Relaxed surfaces of BLiSe2O8 (P-4)

Miller indices refer to the conventional cell with roughly a = 4.5 Å, c = 7.7 Å. A slab's termination, or an adsorbate's site, needn't be the most stable one. Unless it was free, the lattice is the bulk crystal's, which may come from another functional.

A (001) slab (4 B, 4 Li, 32 O and 8 Se atoms), relaxed in r2SCAN:
48
Lattice="6.3018 0 0 0 6.3018 0 0 0 29.8198" pbc="T T F"
Li 3.151 0 7.303
O 4.556 0.451 8.262
O 1.746 5.851 8.262
O 4.984 3.118 8.477
O 1.317 3.184 8.477
Se 4.783 1.73 9.222
Se 1.518 4.572 9.222
O 6.104 1.272 10.208
O 3.409 1.895 10.24
O 2.893 4.407 10.24
O 0.198 5.03 10.208
B 0 0 10.953
B 3.151 3.151 10.987
O 1.259 0.214 11.708
O 1.891 2.909 11.732
O 4.41 3.392 11.732
O 5.043 6.088 11.708
Se 1.566 1.556 12.726
Se 4.736 4.746 12.726
O 2.901 1.319 13.577
O 0.218 1.803 13.555
O 6.084 4.498 13.555
O 3.4 4.982 13.577
Li 3.151 0 14.928
Li 0 3.151 14.892
O 4.982 2.901 16.243
O 1.319 3.4 16.243
O 4.498 0.218 16.265
O 1.803 6.084 16.265
Se 4.746 1.566 17.094
Se 1.556 4.736 17.094
O 6.088 1.259 18.112
O 3.392 1.891 18.088
O 2.909 4.41 18.088
O 0.214 5.043 18.112
B 3.151 3.151 18.832
B 0 0 18.867
O 1.272 0.198 19.612
O 1.895 2.893 19.58
O 4.407 3.409 19.58
O 5.03 6.104 19.612
Se 1.73 1.518 20.598
Se 4.572 4.783 20.598
O 3.118 1.317 21.343
O 3.184 4.984 21.343
O 0.451 1.746 21.558
O 5.851 4.556 21.558
Li 0 3.151 22.516

A (113) slab (6 B, 6 Li, 48 O and 12 Se atoms), relaxed in r2SCAN with the first 30 atoms held:
72
Lattice="6.3018 0 0 3.1509 12.3064 0 0 0 27.1327" pbc="T T F"
Li 6.302 5.148 11.197
O 6.068 7.033 11.375
O 7.561 9.786 11.483
O 3.379 12.025 11.57
O 5.043 9.436 11.775
Se 4.726 7.756 11.865
O 4.484 2.047 12.032
O 6.074 11.539 11.975
B 6.302 10.091 12.205
O 1.817 1.688 12.332
Se 1.575 0.12 12.546
O 6.536 4.984 13.083
Li 3.151 2.728 13.214
O 2.917 4.613 13.393
O 4.41 7.366 13.501
O 6.53 9.604 13.588
O 1.892 7.016 13.793
Se 1.575 5.336 13.883
O 2.923 9.118 13.993
O 4.484 11.933 14.05
B 3.151 7.671 14.223
O 8.119 11.574 14.349
Se 7.877 10.006 14.563
O 3.385 2.564 15.1
Li 6.302 0.308 15.232
O 6.068 2.192 15.41
O 7.561 4.945 15.519
O 3.379 7.184 15.605
O 5.043 4.595 15.81
Se 4.726 2.916 15.9
O 6.159 0.321 7.056
O 5.692 11.791 7.093
Se 1.304 0.258 7.703
O 6.685 4.678 7.83
O 1.785 1.964 7.856
O 2.417 6.463 8.151
O 2.997 3.915 8.329
B 2.765 2.599 8.545
Se 1.69 5.105 8.634
Li 3.278 7.727 9.097
O 6.389 9.937 9.07
O 2.82 9.506 9.314
O 4.303 12.117 9.39
O 3.509 1.881 9.505
Se 7.768 10.21 9.798
O 8.13 11.884 9.826
O 6.123 1.642 9.989
B 6.288 0.156 10.146
O 4.999 4.066 10.323
O 1.594 4.973 10.266
Se 4.773 2.5 10.519
O 3.385 7.44 11.061
O 6.088 6.709 16.095
O 7.588 9.531 16.079
B 6.312 5.237 16.23
O 4.908 9.142 16.52
Se 4.698 7.56 16.595
Li 6.131 10.529 16.718
O 0.551 0.045 17.122
O 4.283 2.619 17.556
O 6.45 4.717 17.613
O 6.293 12.045 17.757
B 2.969 2.972 17.94
O 1.93 2.157 18.127
O 4.316 7.039 18.073
Se 1.699 0.338 18.22
O 2.799 4.344 18.17
Se 1.289 4.971 18.832
O 7.829 6.559 18.968
Li 2.889 7.73 18.979
O 1.298 0.118 19.745
O 7.155 4.182 20.131
